Relaxed crystal structures

ScW2 (Fd-3m), relaxed in PBEsol:
{"group": "Fd-3m", "origin": 2, "cell": {"a": 7.563}, "sites": [["Sc", "8a", 0.125, 0.125, 0.125], ["W", "16d", 0.5, 0.5, 0.5]]}

ScZr2W6 (P-3m1), relaxed in r2SCAN:
{"group": "P-3m1", "cell": {"a": 5.393, "c": 13.198}, "sites": [["Sc", "2d", "1/3", "2/3", 0.0416], ["Zr", "2d", "1/3", "2/3", 0.2914], ["Zr", "2c", 0, 0, 0.3751], ["W", "1a", 0, 0, 0], ["W", "2d", "1/3", "2/3", 0.6666], ["W", "3f", 0.5, 0, 0.5], ["W", "6i", 0.8333, 0.1667, 0.1664]]}

YZr2W3Re3 (P-3m1), relaxed in r2SCAN:
{"group": "P-3m1", "cell": {"a": 5.382, "c": 13.169}, "sites": [["Y", "2d", "1/3", "2/3", 0.0422], ["Zr", "2d", "1/3", "2/3", 0.2904], ["Zr", "2c", 0, 0, 0.3741], ["W", "1a", 0, 0, 0], ["W", "2d", "1/3", "2/3", 0.6669], ["W", "3f", 0.5, 0, 0.5], ["Re", "6i", 0.8336, 0.1664, 0.1703]]}

LaZr2W3Os3 (P-3m1), relaxed in r2SCAN:
{"group": "P-3m1", "cell": {"a": 5.497, "c": 12.7}, "sites": [["La", "2d", "1/3", "2/3", 0.0395], ["Zr", "2d", "1/3", "2/3", 0.2852], ["Zr", "2c", 0, 0, 0.3695], ["W", "1a", 0, 0, 0], ["W", "2d", "1/3", "2/3", 0.6697], ["W", "3f", 0.5, 0, 0.5], ["Os", "6i", 0.8365, 0.1635, 0.1739]]}

U2W3Si4 (P21/c), relaxed in r2SCAN:
{"group": "P2_1/c", "cell": {"a": 6.877, "b": 6.907, "c": 6.733, "beta": 109.44}, "sites": [["U", "4e", 0.3121, 0.3344, 0.9418], ["W", "2a", 0, 0, 0], ["W", "4e", 0.2547, 0.6633, 0.2469], ["Si", "4e", -0.0024, 0.367, 0.131], ["Si", "4e", 0.4094, 0.9566, 0.1291]]}

ThZr2W3Re3 (P-3m1), relaxed in r2SCAN:
{"group": "P-3m1", "cell": {"a": 5.394, "c": 13.405}, "sites": [["Th", "2d", "1/3", "2/3", 0.0401], ["Zr", "2d", "1/3", "2/3", 0.2941], ["Zr", "2c", 0, 0, 0.3765], ["W", "1a", 0, 0, 0], ["W", "2d", "1/3", "2/3", 0.6634], ["W", "3f", 0.5, 0, 0.5], ["Re", "6i", 0.8355, 0.1645, 0.1776]]}

YHf2W3Re3 (P-3m1), relaxed in r2SCAN:
{"group": "P-3m1", "cell": {"a": 5.36, "c": 13.13}, "sites": [["Y", "2d", "1/3", "2/3", 0.0424], ["Hf", "2d", "1/3", "2/3", 0.2916], ["Hf", "2c", 0, 0, 0.3748], ["W", "1a", 0, 0, 0], ["W", "2d", "1/3", "2/3", 0.6663], ["W", "3f", 0.5, 0, 0.5], ["Re", "6i", 0.8341, 0.1659, 0.1715]]}
